Relaxed structures: Ni3Ga7 with Fe on 2 of 6 Ni sites and Zn on 7 of 14 Ga sites

The cell and atoms relaxed within their starting symmetry. The learned potential PET-MAD chose the sites of any additives.

The crystal (Fe2Ga7Ni4Zn7), relaxed in r2SCAN:
{"group": "Cm", "cell": {"a": 8.891, "b": 11.974, "c": 7.025, "beta": 129.03}, "sites": [["Fe", "2a", 0.1754, 0.5, 0.1148], ["Fe", "2a", 0.3233, 0, 0.8878], ["Ga", "2a", 0.0435, 0, 0.3667], ["Ga", "2a", 0.3168, 0, 0.326], ["Ga", "2a", 0.4512, 0.5, 0.6462], ["Ga", "4b", 0.0344, 0.3536, 0.2219], ["Ga", "4b", 0.472, 0.1428, 0.7758], ["Ni", "4b", 0.1874, 0.1689, 0.3644], ["Ni", "4b", 0.3134, 0.3268, 0.6366], ["Zn", "2a", 0.1769, 0.5, 0.6725], ["Zn", "4b", 0.1543, 0.156, 0.9902], ["Zn", "4b", 0.348, 0.3486, 0.0087], ["Zn", "4b", 0.497, 0.2816, 0.4954]]}
